Relaxed structures from a DFT study of B at the coincidence interface of Ru(0001) with β-Si3N4(0001)

They can include metastable forms and reference structures, such as a clean host or a free molecule. Learned potentials proposed many of the starting structures, and made any amorphous part.

A slab (BN96Ru150Si72), relaxed in r2SCAN with the first 67 atoms held:
319
Lattice="13.5215 0 0 -6.7608 11.71 0 0 0 35.77" pbc="T T F"
N 11.282 1.07 15.294
N 2.063 1.39 15.295
N 6.953 1.432 15.294
N 4.525 4.998 15.295
N 0.169 5.326 15.295
N 8.827 5.316 15.28
N -2.257 8.893 15.28
N 2.044 9.211 15.294
N 6.948 9.215 15.28
Si 5.221 1.648 15.429
Si -1.186 2.462 15.429
Si 9.543 3.704 15.356
Si -1.563 5.524 15.421
Si 5.563 6.399 15.421
Si 2.723 7.604 15.429
Si 5.194 9.401 15.356
Si -1.219 10.318 15.356
Si -4.003 11.5 15.421
N 4.496 0.027 15.486
N -2.228 3.9 15.486
N 4.488 7.787 15.486
N 9.013 0.001 16.692
Si 10.805 0.17 16.692
Si 7.971 1.469 16.692
N 8.974 2.833 16.679
N 2.252 3.904 16.69
Si 8.375 6.158 16.708
N -4.508 7.808 16.66
Si -2.761 8.08 16.708
Si 7.904 9.185 16.708
Si 1.502 10.075 16.692
N -0.181 10.261 16.679
N 4.724 10.329 16.679
Si 1.597 2.174 16.758
N -0.166 2.264 16.848
N 4.882 2.631 16.848
Si 4.079 4.202 16.758
Si 1.082 5.337 16.758
N 2.041 6.818 16.848
N -2.109 6.414 16.856
N 6.606 6.427 16.856
N -4.501 10.583 16.856
Ru -3.128 5.488 18.645
Ru 6.313 7.772 18.645
Ru -3.189 10.163 18.645
Ru 2.24 0.791 18.666
Ru -0.457 0.888 18.69
Ru 6.22 3.066 18.69
Ru 9.002 3.11 18.708
Ru 4.955 5.45 18.666
Ru 7.588 5.405 18.734
Ru -0.438 5.472 18.666
Ru -1.716 7.775 18.734
Ru 0.995 7.76 18.69
Ru -0.434 10.147 18.708
Ru -5.877 10.243 18.734
Ru 4.95 10.166 18.708
Ru 4.944 0.763 18.763
Ru 3.578 3.05 18.85
Ru -1.814 3.144 18.763
Ru 0.849 3.183 18.85
Ru 2.329 5.48 18.85
Ru -4.508 7.808 18.815
Ru 3.627 7.806 18.763
Ru 7.614 0.785 18.866
Ru 10.392 0.82 18.866
Ru 2.272 10.108 18.866
N 4.504 0.002 6.499
N -2.253 3.906 6.499
N 4.506 7.806 6.499
N 11.256 1.064 6.699
N 2.05 1.436 6.705
N 6.972 1.413 6.699
N 4.492 4.963 6.705
N 0.216 5.314 6.705
N 8.81 5.338 6.693
N -2.268 8.867 6.693
N 2.051 9.238 6.699
N 6.976 9.219 6.693
Si 2.809 0.046 6.944
Si 5.39 1.449 6.944
Si 12.079 2.415 6.944
Si 9.57 3.949 6.932
Si -1.367 5.352 6.944
Si 5.316 6.315 6.944
Si 2.81 7.849 6.944
Si 5.393 9.256 6.932
Si -1.444 10.22 6.932
Si 10.762 0.187 8.048
Si 7.977 1.423 8.048
Si 8.298 6.202 8.044
Si -2.76 7.992 8.044
Si 7.98 9.23 8.044
Si 1.539 10.103 8.048
N 9.013 0.001 8.076
Si 1.538 2.298 8.056
N 9.059 2.851 8.139
N 2.252 3.905 8.085
Si 4.001 4.089 8.056
Si 1.219 5.327 8.056
N -2.063 6.343 8.15
N 6.522 6.423 8.15
N -4.508 7.808 8.069
N 4.697 10.246 8.139
N -0.239 10.326 8.139
N -4.462 10.658 8.15
N 4.696 2.439 8.153
N -0.238 2.521 8.153
N 2.3 6.753 8.153
N 4.505 0.001 9.552
N 11.294 1.003 9.567
N 1.978 1.429 9.575
N 7.005 1.476 9.567
Si 5.248 1.623 9.622
Si -1.221 2.451 9.622
Si 9.491 3.737 9.605
N -2.255 3.905 9.552
N 4.533 4.905 9.575
N 8.739 5.333 9.561
N 0.245 5.38 9.575
Si -1.512 5.526 9.62
Si 5.539 6.354 9.62
Si 2.731 7.639 9.622
N 4.507 7.807 9.552
N -2.228 8.808 9.561
N 1.98 9.235 9.567
N 7.007 9.283 9.561
Si 5.249 9.43 9.605
Si -1.222 10.257 9.605
Si -4.031 11.544 9.62
N 9.013 0.001 11.018
Si 10.769 0.186 11.004
Si 7.976 1.429 11.004
Si 1.534 2.293 11.012
N -0.229 2.47 11.049
N 4.736 2.473 11.049
N 9.012 2.868 11.026
N 2.252 3.905 11.023
Si 4.007 4.088 11.012
Si 1.216 5.333 11.012
Si 8.294 6.198 10.997
N -2.024 6.376 11.045
N 6.531 6.372 11.045
N 2.251 6.771 11.048
N -4.508 7.808 11.003
Si -2.754 7.99 10.997
Si 7.979 9.236 10.997
Si 1.534 10.099 11.004
N -0.229 10.277 11.026
N 4.736 10.279 11.026
N -4.511 10.675 11.045
N 11.289 1.031 12.449
N 6.984 1.457 12.449
N 8.771 5.327 12.439
N -2.239 8.838 12.439
N 2.007 9.226 12.449
N 6.986 9.258 12.439
N 4.503 0.003 12.496
N 2.009 1.422 12.457
Si 5.223 1.619 12.5
Si -1.212 2.475 12.5
Si 9.512 3.72 12.466
N -2.252 3.906 12.496
N 4.524 4.935 12.457
N 0.224 5.357 12.457
Si -1.535 5.52 12.496
Si 5.546 6.377 12.496
Si 2.747 7.62 12.5
N 4.506 7.804 12.496
Si 5.224 9.419 12.466
Si -1.218 10.284 12.466
Si -4.014 11.527 12.496
N 9.013 0.001 13.916
Si 10.776 0.182 13.881
Si 7.975 1.437 13.881
Si 1.538 2.287 13.894
N -0.219 2.464 13.943
N 4.736 2.485 13.942
N 9.019 2.868 13.893
N 2.252 3.905 13.922
Si 4.011 4.094 13.894
Si 1.209 5.333 13.894
Si 8.296 6.196 13.872
N -2.031 6.381 13.939
N 6.539 6.376 13.939
N 2.241 6.765 13.943
N -4.508 7.808 13.895
Si -2.753 7.993 13.872
Si 7.975 9.235 13.872
Si 1.528 10.094 13.882
N -0.233 10.283 13.893
N 4.732 10.273 13.893
N -4.511 10.667 13.939
Ru 0.914 1.538 20.807
Ru 3.591 1.501 20.828
Ru 6.286 1.565 20.814
Ru 11.733 1.575 20.814
Ru -0.495 3.942 20.831
Ru 4.968 3.925 20.808
Ru 7.649 3.888 20.795
Ru 10.341 3.92 20.77
Ru 0.873 6.241 20.805
Ru 9.008 6.202 20.789
Ru 3.659 6.26 20.83
Ru -3.118 8.602 20.79
Ru -0.433 8.583 20.794
Ru 2.259 8.561 20.817
Ru 4.985 8.599 20.769
Ru 7.627 8.608 20.791
Ru -1.806 10.896 20.766
Ru 6.304 10.945 20.794
Ru 8.992 1.58 20.888
Ru 2.252 3.902 20.854
Ru -1.828 6.234 20.875
Ru 6.313 6.27 20.872
Ru -4.489 10.912 20.87
Ru 0.894 10.897 20.887
Ru 3.635 10.937 20.889
Ru 2.247 0.773 22.943
Ru 0.88 3.118 22.947
Ru 3.618 3.111 22.947
Ru -0.459 5.469 22.948
Ru 4.964 5.465 22.944
Ru 7.666 5.461 22.944
Ru -1.802 7.81 22.937
Ru 6.312 7.824 22.948
Ru -3.144 10.14 22.945
Ru 7.656 10.148 22.939
Ru 4.962 0.763 22.963
Ru 7.646 0.776 22.956
Ru 10.369 0.796 22.962
Ru 13.065 0.784 22.958
Ru 6.306 3.118 22.952
Ru 9.015 3.145 22.952
Ru 11.702 3.13 22.971
Ru 2.256 5.482 22.953
Ru 10.351 5.458 22.951
Ru 0.906 7.807 22.957
Ru 3.616 7.818 22.965
Ru 9.013 7.805 22.964
Ru -0.471 10.138 22.953
Ru 2.265 10.139 22.956
Ru 4.976 10.14 22.955
Ru 0.902 1.557 25.106
Ru 3.603 1.558 25.106
Ru 6.305 1.561 25.111
Ru 9.013 1.557 25.109
Ru 11.721 1.563 25.121
Ru -0.453 3.905 25.126
Ru 2.253 3.902 25.083
Ru 4.954 3.902 25.108
Ru 7.657 3.905 25.103
Ru 10.365 3.906 25.128
Ru -1.807 6.241 25.131
Ru 0.895 6.237 25.117
Ru 3.604 6.239 25.11
Ru 6.312 6.245 25.114
Ru 9.014 6.239 25.109
Ru -3.158 8.584 25.096
Ru -0.449 8.582 25.101
Ru 2.248 8.579 25.115
Ru 4.96 8.587 25.11
Ru 7.664 8.586 25.103
Ru -4.508 10.923 25.113
Ru -1.806 10.924 25.11
Ru 0.902 10.925 25.113
Ru 3.606 10.928 25.115
Ru 6.311 10.929 25.109
Ru -0.446 0.776 27.247
Ru 2.252 0.775 27.235
Ru 4.955 0.776 27.249
Ru 7.662 0.775 27.238
Ru 10.361 0.776 27.24
Ru 0.915 3.112 27.206
Ru 3.605 3.119 27.239
Ru 6.306 3.121 27.247
Ru 8.998 3.113 27.208
Ru 2.254 5.458 27.241
Ru 4.956 5.46 27.235
Ru 7.66 5.459 27.24
Ru -1.807 7.824 27.2
Ru 3.608 7.803 27.249
Ru 6.309 7.805 27.24
Ru -3.159 10.143 27.24
Ru -0.45 10.144 27.239
Ru 2.251 10.144 27.24
Ru 4.958 10.143 27.239
Ru 7.662 10.142 27.238
Ru 11.717 3.118 27.27
Ru -0.454 5.461 27.255
Ru 10.364 5.465 27.26
Ru -4.507 7.805 27.253
Ru 0.896 7.802 27.25
Ru 9.013 1.549 29.285
Ru 11.719 1.516 29.294
Ru 0.899 1.553 29.285
Ru 3.608 1.554 29.284
Ru 6.306 1.558 29.284
Ru 2.26 3.904 29.277
Ru 4.953 3.894 29.288
Ru 7.655 3.905 29.283
Ru 3.598 6.242 29.288
Ru 6.313 6.242 29.293
Ru 0.933 6.254 29.296
Ru 8.981 6.254 29.296
Ru -3.165 8.588 29.287
Ru -0.445 8.588 29.284
Ru 2.247 8.575 29.287
Ru 4.96 8.583 29.287
Ru 7.662 8.577 29.289
Ru -4.508 10.924 29.294
Ru -1.806 10.927 29.283
Ru 0.9 10.924 29.288
Ru 3.606 10.928 29.288
Ru 6.306 10.924 29.286
Ru -0.4 3.851 29.365
Ru 10.309 3.862 29.364
Ru -1.807 6.32 29.376
B -1.798 4.704 30.55

A slab (BN96Ru150Si72), relaxed in r2SCAN with the first 67 atoms held:
319
Lattice="13.5215 0 0 -6.7608 11.71 0 0 0 35.77" pbc="T T F"
N 11.282 1.07 15.294
N 2.063 1.39 15.295
N 6.953 1.432 15.294
N 4.525 4.998 15.295
N 0.169 5.326 15.295
N 8.827 5.316 15.28
N -2.257 8.893 15.28
N 2.044 9.211 15.294
N 6.948 9.215 15.28
Si 5.221 1.648 15.429
Si -1.186 2.462 15.429
Si 9.543 3.704 15.356
Si -1.563 5.524 15.421
Si 5.563 6.399 15.421
Si 2.723 7.604 15.429
Si 5.194 9.401 15.356
Si -1.219 10.318 15.356
Si -4.003 11.5 15.421
N 4.496 0.027 15.486
N -2.228 3.9 15.486
N 4.488 7.787 15.486
N 9.013 0.001 16.692
Si 10.805 0.17 16.692
Si 7.971 1.469 16.692
N 8.974 2.833 16.679
N 2.252 3.904 16.69
Si 8.375 6.158 16.708
N -4.508 7.808 16.66
Si -2.761 8.08 16.708
Si 7.904 9.185 16.708
Si 1.502 10.075 16.692
N -0.181 10.261 16.679
N 4.724 10.329 16.679
Si 1.597 2.174 16.758
N -0.166 2.264 16.848
N 4.882 2.631 16.848
Si 4.079 4.202 16.758
Si 1.082 5.337 16.758
N 2.041 6.818 16.848
N -2.109 6.414 16.856
N 6.606 6.427 16.856
N -4.501 10.583 16.856
Ru -3.128 5.488 18.645
Ru 6.313 7.772 18.645
Ru -3.189 10.163 18.645
Ru 2.24 0.791 18.666
Ru -0.457 0.888 18.69
Ru 6.22 3.066 18.69
Ru 9.002 3.11 18.708
Ru 4.955 5.45 18.666
Ru 7.588 5.405 18.734
Ru -0.438 5.472 18.666
Ru -1.716 7.775 18.734
Ru 0.995 7.76 18.69
Ru -0.434 10.147 18.708
Ru -5.877 10.243 18.734
Ru 4.95 10.166 18.708
Ru 4.944 0.763 18.763
Ru 3.578 3.05 18.85
Ru -1.814 3.144 18.763
Ru 0.849 3.183 18.85
Ru 2.329 5.48 18.85
Ru -4.508 7.808 18.815
Ru 3.627 7.806 18.763
Ru 7.614 0.785 18.866
Ru 10.392 0.82 18.866
Ru 2.272 10.108 18.866
Si -1.753 10.24 6.085
N 4.031 0.079 6.195
N -2.258 3.915 6.501
N 4.541 7.781 6.489
N 11.325 1.074 6.699
N 1.702 1.5 6.673
N 4.479 4.96 6.689
N 0.202 5.342 6.702
N 8.806 5.331 6.693
N -2.349 8.864 6.66
N 6.979 9.226 6.665
Si 2.438 0.092 6.847
N 2.194 9.256 6.752
Si 9.569 3.943 6.932
Si -1.383 5.38 6.937
Si 5.333 6.293 6.933
Si 5.397 9.247 6.928
N 6.699 0.849 6.959
Si 5.027 1.22 7.014
Si -1.414 2.449 6.959
Si 2.86 7.817 6.963
B -0.294 11.109 7.087
Si 3.971 4.107 8.045
Si 8.294 6.2 8.045
Si -2.796 8.018 8.014
Si 7.951 9.221 8.045
N 9.108 0.007 8.083
Si 10.85 0.208 8.057
Si 1.451 2.35 8.09
N 4.684 2.446 8.12
N 8.967 2.825 8.097
N 2.23 3.921 8.08
Si 1.197 5.345 8.062
N -2.087 6.362 8.138
N 6.526 6.398 8.14
N 8.984 7.806 8.077
N 4.731 10.248 8.146
N -4.568 10.694 8.118
Si 7.99 1.325 8.163
N -0.287 2.616 8.221
N 2.308 6.745 8.17
Si 1.74 10.061 8.156
N 0.031 10.364 8.265
N 4.546 0.006 9.386
N 11.209 3.919 9.546
N 4.533 7.786 9.542
N -2.217 8.824 9.514
Si -1.16 10.233 9.529
N 11.311 1.014 9.584
N 1.981 1.444 9.557
N 7.009 1.483 9.607
Si 5.256 1.632 9.616
Si 9.444 3.736 9.603
N 4.536 4.892 9.562
N 8.718 5.329 9.555
N 0.225 5.392 9.575
Si -1.539 5.542 9.612
Si 5.557 6.335 9.617
N 2.1 9.213 9.643
N 7 9.263 9.563
Si 5.255 9.418 9.617
Si -4.03 11.55 9.562
Si -1.255 2.49 9.662
Si 2.776 7.601 9.652
Si 10.776 0.182 11.016
Si 7.982 1.427 11.048
Si 1.529 2.293 11.015
N 4.734 2.467 11.034
N 9.001 2.868 11.027
N 2.246 3.903 11.008
Si 4 4.087 11.011
Si 1.205 5.329 11.017
Si 8.3 6.205 11.001
N -2.028 6.387 11.038
N 6.538 6.363 11.042
N -4.497 7.815 10.983
Si -2.743 8.006 10.976
Si 7.989 9.241 10.99
Si 1.539 10.088 11.033
N -0.229 10.252 11.009
N 4.745 10.28 11.026
N -4.487 10.684 11.003
N 2.253 11.709 11.015
N -0.234 2.49 11.06
N 2.263 6.749 11.062
N 4.507 0.002 12.447
N 2.007 1.419 12.448
N 4.527 4.929 12.449
N 8.776 5.332 12.435
N -2.241 8.841 12.426
N 6.998 9.267 12.429
N 11.288 1.033 12.452
N 6.98 1.456 12.462
Si 5.221 1.616 12.5
Si -1.213 2.479 12.515
Si 9.514 3.727 12.47
N -2.252 3.911 12.486
N 0.22 5.361 12.457
Si -1.538 5.528 12.495
Si 5.548 6.373 12.496
Si 2.75 7.615 12.513
N 4.511 7.804 12.485
N 2.004 9.219 12.467
Si 5.233 9.42 12.47
Si -1.214 10.276 12.451
Si -4.01 11.526 12.477
N 9.012 0 13.908
Si 10.776 0.181 13.89
Si 7.977 1.437 13.897
Si 1.54 2.284 13.898
N -0.217 2.465 13.942
N 4.731 2.481 13.933
N 9.019 2.869 13.887
N 2.252 3.903 13.907
Si 4.01 4.095 13.898
Si 1.207 5.33 13.9
Si 8.299 6.197 13.877
N -2.031 6.384 13.933
N 6.54 6.374 13.932
N 2.244 6.759 13.943
N -4.508 7.81 13.883
Si -2.753 7.997 13.871
Si 7.978 9.238 13.875
Si 1.523 10.094 13.895
N -0.238 10.286 13.883
N 4.735 10.273 13.888
N -4.505 10.67 13.922
Ru 0.914 1.538 20.808
Ru 3.59 1.502 20.829
Ru 6.286 1.565 20.815
Ru 11.733 1.575 20.816
Ru -0.495 3.942 20.829
Ru 4.968 3.925 20.808
Ru 7.648 3.887 20.794
Ru 10.34 3.92 20.768
Ru 0.873 6.242 20.807
Ru 9.008 6.202 20.79
Ru 3.661 6.261 20.829
Ru -3.118 8.603 20.79
Ru -0.434 8.584 20.794
Ru 2.259 8.563 20.817
Ru 4.985 8.599 20.769
Ru 7.627 8.61 20.79
Ru -1.807 10.896 20.767
Ru 6.304 10.945 20.793
Ru 8.991 1.58 20.888
Ru 2.252 3.901 20.853
Ru -1.828 6.235 20.872
Ru 6.312 6.27 20.872
Ru -4.49 10.912 20.871
Ru 0.894 10.898 20.887
Ru 3.634 10.936 20.889
Ru 2.248 0.774 22.945
Ru 0.883 3.118 22.949
Ru 3.617 3.111 22.948
Ru -0.456 5.471 22.944
Ru 2.256 5.482 22.948
Ru 4.964 5.465 22.944
Ru 7.665 5.461 22.939
Ru 10.348 5.46 22.946
Ru -1.802 7.811 22.941
Ru 6.311 7.824 22.947
Ru -3.144 10.14 22.947
Ru 7.655 10.149 22.94
Ru 4.962 0.764 22.965
Ru 7.645 0.776 22.958
Ru 10.369 0.796 22.958
Ru 13.065 0.784 22.954
Ru 6.306 3.118 22.953
Ru 9.012 3.144 22.954
Ru 11.701 3.128 22.964
Ru 0.906 7.809 22.953
Ru 3.616 7.819 22.965
Ru 9.013 7.807 22.959
Ru -0.471 10.138 22.955
Ru 2.265 10.14 22.957
Ru 4.976 10.14 22.955
Ru 0.903 1.561 25.111
Ru 3.601 1.559 25.109
Ru 6.306 1.562 25.114
Ru 9.011 1.56 25.113
Ru 11.722 1.56 25.115
Ru -0.451 3.904 25.109
Ru 2.252 3.901 25.087
Ru 4.954 3.903 25.111
Ru 7.659 3.904 25.107
Ru 10.362 3.905 25.111
Ru -1.807 6.244 25.115
Ru 0.899 6.24 25.111
Ru 3.606 6.24 25.11
Ru 6.31 6.246 25.114
Ru 9.01 6.242 25.103
Ru -3.155 8.584 25.102
Ru -0.453 8.583 25.107
Ru 2.251 8.579 25.114
Ru 4.961 8.587 25.113
Ru 7.661 8.587 25.102
Ru -4.507 10.924 25.116
Ru -1.806 10.922 25.113
Ru 0.901 10.925 25.115
Ru 3.605 10.928 25.115
Ru 6.311 10.928 25.109
Ru -0.449 0.778 27.248
Ru 2.252 0.778 27.237
Ru 4.955 0.776 27.25
Ru 7.661 0.777 27.24
Ru 10.365 0.777 27.24
Ru 0.9 3.12 27.241
Ru 3.604 3.118 27.241
Ru 6.307 3.121 27.248
Ru 9.011 3.121 27.241
Ru -0.453 5.46 27.236
Ru 2.253 5.461 27.24
Ru 4.956 5.461 27.236
Ru 7.662 5.463 27.239
Ru 10.362 5.463 27.242
Ru -1.807 7.804 27.24
Ru 0.898 7.801 27.249
Ru 6.311 7.804 27.242
Ru -3.157 10.142 27.242
Ru -0.452 10.143 27.241
Ru 2.252 10.145 27.241
Ru 4.958 10.146 27.241
Ru 7.661 10.143 27.24
Ru 11.717 3.121 27.251
Ru 3.606 7.803 27.251
Ru 9.013 7.803 27.253
Ru 0.899 1.561 29.289
Ru 3.605 1.556 29.288
Ru 6.309 1.559 29.288
Ru 9.012 1.557 29.288
Ru 11.718 1.556 29.288
Ru -0.453 3.899 29.288
Ru 2.253 3.899 29.28
Ru 4.953 3.897 29.288
Ru 7.662 3.9 29.287
Ru 10.363 3.902 29.287
Ru -1.803 6.241 29.293
Ru 0.903 6.24 29.288
Ru 3.604 6.242 29.288
Ru 6.307 6.241 29.293
Ru 9.012 6.241 29.29
Ru -3.156 8.583 29.29
Ru -0.454 8.584 29.288
Ru 2.25 8.581 29.288
Ru 4.96 8.584 29.288
Ru 7.66 8.583 29.29
Ru -4.509 10.927 29.294
Ru -1.806 10.923 29.288
Ru 0.901 10.926 29.288
Ru 3.603 10.927 29.289
Ru 6.31 10.923 29.287

A slab (BN96Ru150Si72), relaxed in r2SCAN with the first 67 atoms held:
319
Lattice="13.5215 0 0 -6.7608 11.71 0 0 0 35.77" pbc="T T F"
N 11.282 1.07 15.294
N 2.063 1.39 15.295
N 6.953 1.432 15.294
N 4.525 4.998 15.295
N 0.169 5.326 15.295
N 8.827 5.316 15.28
N -2.257 8.893 15.28
N 2.044 9.211 15.294
N 6.948 9.215 15.28
Si 5.221 1.648 15.429
Si -1.186 2.462 15.429
Si 9.543 3.704 15.356
Si -1.563 5.524 15.421
Si 5.563 6.399 15.421
Si 2.723 7.604 15.429
Si 5.194 9.401 15.356
Si -1.219 10.318 15.356
Si -4.003 11.5 15.421
N 4.496 0.027 15.486
N -2.228 3.9 15.486
N 4.488 7.787 15.486
N 9.013 0.001 16.692
Si 10.805 0.17 16.692
Si 7.971 1.469 16.692
N 8.974 2.833 16.679
N 2.252 3.904 16.69
Si 8.375 6.158 16.708
N -4.508 7.808 16.66
Si -2.761 8.08 16.708
Si 7.904 9.185 16.708
Si 1.502 10.075 16.692
N -0.181 10.261 16.679
N 4.724 10.329 16.679
Si 1.597 2.174 16.758
N -0.166 2.264 16.848
N 4.882 2.631 16.848
Si 4.079 4.202 16.758
Si 1.082 5.337 16.758
N 2.041 6.818 16.848
N -2.109 6.414 16.856
N 6.606 6.427 16.856
N -4.501 10.583 16.856
Ru -3.128 5.488 18.645
Ru 6.313 7.772 18.645
Ru -3.189 10.163 18.645
Ru 2.24 0.791 18.666
Ru -0.457 0.888 18.69
Ru 6.22 3.066 18.69
Ru 9.002 3.11 18.708
Ru 4.955 5.45 18.666
Ru 7.588 5.405 18.734
Ru -0.438 5.472 18.666
Ru -1.716 7.775 18.734
Ru 0.995 7.76 18.69
Ru -0.434 10.147 18.708
Ru -5.877 10.243 18.734
Ru 4.95 10.166 18.708
Ru 4.944 0.763 18.763
Ru 3.578 3.05 18.85
Ru -1.814 3.144 18.763
Ru 0.849 3.183 18.85
Ru 2.329 5.48 18.85
Ru -4.508 7.808 18.815
Ru 3.627 7.806 18.763
Ru 7.614 0.785 18.866
Ru 10.392 0.82 18.866
Ru 2.272 10.108 18.866
B -1.877 7.475 6.065
N -2.254 4.002 6.481
N 4.505 7.797 6.502
N -2.278 11.654 6.533
N -2.067 8.662 6.631
Si -1.071 10.27 6.565
N 11.252 1.155 6.732
N 2.034 1.409 6.721
N 6.934 1.351 6.71
N 4.492 4.956 6.703
N 0.199 5.38 6.735
N 8.781 5.353 6.68
Si -1.415 5.604 6.74
N 2.072 9.226 6.709
N 6.967 9.221 6.696
Si 9.587 3.982 6.916
Si 5.313 6.309 6.941
Si 5.38 9.253 6.934
Si 2.819 0.034 6.968
Si 5.346 1.4 6.951
Si -1.455 2.525 6.957
Si 2.805 7.822 6.952
Si 10.766 0.22 8.041
Si 7.974 1.422 8.036
Si 8.276 6.188 8.041
N 9.016 0.004 8.071
Si 1.528 2.296 8.058
N 9.038 2.872 8.117
N 2.251 3.896 8.085
Si 3.993 4.082 8.053
Si 1.194 5.31 8.055
N 8.996 7.816 8.061
Si 7.956 9.244 8.053
Si 1.546 10.096 8.053
N -0.236 10.254 8.115
N 4.7 10.263 8.132
N 4.692 2.434 8.152
N -0.236 2.549 8.166
N -2.093 6.338 8.226
N 6.513 6.428 8.155
N 2.305 6.737 8.172
Si -2.808 7.928 8.188
N -4.438 10.622 8.159
N 4.51 0.01 9.552
N 11.294 1.002 9.576
N 1.972 1.416 9.579
N 7.006 1.473 9.565
Si 5.249 1.628 9.619
Si -1.221 2.449 9.623
Si 9.483 3.73 9.594
N 11.254 3.887 9.567
N 4.533 4.903 9.575
N 8.729 5.333 9.559
N 0.243 5.364 9.59
Si -1.509 5.495 9.621
Si 5.532 6.355 9.622
Si 2.731 7.633 9.625
N 4.507 7.812 9.557
N -2.25 8.835 9.561
N 1.993 9.234 9.574
N 7 9.288 9.568
Si 5.238 9.438 9.603
Si -1.214 10.276 9.551
Si -4.02 11.54 9.623
N 9.009 -0.001 11.023
Si 10.764 0.186 11.004
Si 7.973 1.428 11
Si 1.531 2.288 11.012
N 9.003 2.869 11.024
N 2.253 3.899 11.031
Si 4.006 4.087 11.011
Si 1.216 5.327 11.015
Si 8.289 6.194 10.996
N 6.529 6.375 11.048
N -4.506 7.806 11
Si -2.75 7.982 11.013
Si 7.978 9.238 10.999
Si 1.528 10.096 10.999
N -0.238 10.272 11.004
N 4.733 10.281 11.03
N -0.23 2.465 11.055
N 4.739 2.475 11.05
N -2.018 6.373 11.054
N 2.252 6.767 11.056
N -4.505 10.671 11.05
N 6.982 1.454 12.45
N 8.769 5.327 12.439
N -2.237 8.84 12.442
N 2 9.225 12.45
N 6.986 9.258 12.442
N 4.503 0.004 12.499
N 11.284 1.032 12.453
N 2.009 1.419 12.461
Si 5.223 1.619 12.498
Si -1.213 2.474 12.5
Si 9.512 3.718 12.461
N -2.252 3.906 12.505
N 4.524 4.935 12.459
N 0.226 5.354 12.465
Si -1.533 5.519 12.499
Si 5.543 6.378 12.496
Si 2.744 7.62 12.5
N 4.504 7.805 12.503
Si 5.222 9.419 12.466
Si -1.215 10.288 12.451
Si -4.012 11.527 12.497
N 9.012 0 13.922
Si 10.774 0.181 13.88
Si 7.975 1.437 13.878
Si 1.536 2.287 13.893
N -0.22 2.463 13.947
N 4.736 2.484 13.945
N 9.018 2.868 13.894
N 2.253 3.904 13.93
Si 4.011 4.093 13.892
Si 1.211 5.332 13.894
Si 8.295 6.195 13.869
N -2.03 6.382 13.945
N 6.539 6.376 13.942
N 2.241 6.765 13.947
N -4.508 7.808 13.896
Si -2.752 7.992 13.872
Si 7.976 9.235 13.871
Si 1.524 10.094 13.878
N -0.236 10.283 13.89
N 4.732 10.273 13.896
N -4.51 10.666 13.943
Ru 0.914 1.538 20.807
Ru 3.59 1.502 20.829
Ru 6.286 1.566 20.815
Ru 11.734 1.576 20.816
Ru -0.495 3.942 20.829
Ru 4.968 3.925 20.807
Ru 7.649 3.887 20.796
Ru 10.339 3.92 20.769
Ru 0.873 6.242 20.806
Ru 9.008 6.202 20.791
Ru 3.66 6.261 20.828
Ru -3.118 8.603 20.791
Ru -0.434 8.584 20.795
Ru 2.259 8.562 20.817
Ru 4.985 8.6 20.77
Ru 7.626 8.61 20.791
Ru -1.806 10.896 20.768
Ru 6.304 10.945 20.794
Ru 8.99 1.58 20.888
Ru 2.252 3.902 20.854
Ru -1.829 6.235 20.871
Ru 6.312 6.271 20.871
Ru -4.489 10.912 20.87
Ru 0.894 10.898 20.888
Ru 3.634 10.937 20.889
Ru 2.248 0.774 22.945
Ru 0.883 3.118 22.949
Ru 3.617 3.111 22.948
Ru -0.456 5.472 22.944
Ru 2.256 5.483 22.948
Ru 4.964 5.466 22.944
Ru 7.664 5.462 22.939
Ru 10.348 5.46 22.947
Ru -1.802 7.811 22.94
Ru 6.311 7.825 22.947
Ru -3.144 10.14 22.947
Ru 7.656 10.149 22.94
Ru 4.962 0.765 22.965
Ru 7.645 0.777 22.958
Ru 10.369 0.796 22.958
Ru 13.065 0.784 22.955
Ru 6.306 3.118 22.953
Ru 9.012 3.145 22.954
Ru 11.701 3.128 22.964
Ru 0.906 7.809 22.953
Ru 3.616 7.819 22.965
Ru 9.013 7.807 22.959
Ru -0.471 10.138 22.954
Ru 2.265 10.141 22.957
Ru 4.976 10.14 22.955
Ru 0.903 1.562 25.111
Ru 3.601 1.56 25.109
Ru 6.306 1.563 25.115
Ru 9.011 1.561 25.114
Ru 11.721 1.561 25.116
Ru -0.451 3.904 25.109
Ru 2.252 3.902 25.088
Ru 4.954 3.904 25.111
Ru 7.659 3.904 25.107
Ru 10.361 3.906 25.112
Ru -1.807 6.244 25.116
Ru 0.899 6.24 25.111
Ru 3.606 6.241 25.11
Ru 6.31 6.247 25.115
Ru 9.01 6.243 25.103
Ru -3.155 8.584 25.102
Ru -0.453 8.583 25.107
Ru 2.25 8.58 25.114
Ru 4.961 8.588 25.113
Ru 7.661 8.588 25.103
Ru -4.507 10.924 25.116
Ru -1.806 10.923 25.113
Ru 0.901 10.925 25.115
Ru 3.605 10.928 25.116
Ru 6.311 10.928 25.109
Ru -0.449 0.778 27.248
Ru 2.252 0.779 27.237
Ru 4.955 0.776 27.25
Ru 7.661 0.778 27.24
Ru 10.364 0.778 27.241
Ru 0.9 3.12 27.241
Ru 3.604 3.119 27.241
Ru 6.307 3.121 27.248
Ru 9.011 3.122 27.241
Ru -0.453 5.461 27.237
Ru 2.252 5.462 27.24
Ru 4.956 5.462 27.236
Ru 7.662 5.463 27.239
Ru 10.362 5.464 27.242
Ru -1.807 7.804 27.24
Ru 0.898 7.802 27.249
Ru 6.311 7.805 27.242
Ru -3.157 10.143 27.242
Ru -0.452 10.143 27.241
Ru 2.252 10.145 27.242
Ru 4.958 10.147 27.241
Ru 7.661 10.143 27.24
Ru 11.716 3.121 27.251
Ru 3.606 7.803 27.251
Ru 9.013 7.804 27.253
Ru 0.899 1.562 29.289
Ru 3.604 1.557 29.288
Ru 6.309 1.56 29.288
Ru 9.012 1.558 29.288
Ru 11.718 1.557 29.288
Ru -0.453 3.9 29.288
Ru 2.253 3.9 29.281
Ru 4.953 3.898 29.288
Ru 7.662 3.901 29.287
Ru 10.363 3.902 29.288
Ru -1.804 6.242 29.294
Ru 0.903 6.241 29.288
Ru 3.604 6.243 29.288
Ru 6.307 6.242 29.293
Ru 9.012 6.242 29.29
Ru -3.156 8.584 29.29
Ru -0.454 8.585 29.288
Ru 2.25 8.582 29.288
Ru 4.959 8.585 29.289
Ru 7.66 8.584 29.29
Ru -4.509 10.928 29.294
Ru -1.806 10.924 29.288
Ru 0.901 10.927 29.288
Ru 3.603 10.927 29.289
Ru 6.31 10.924 29.287
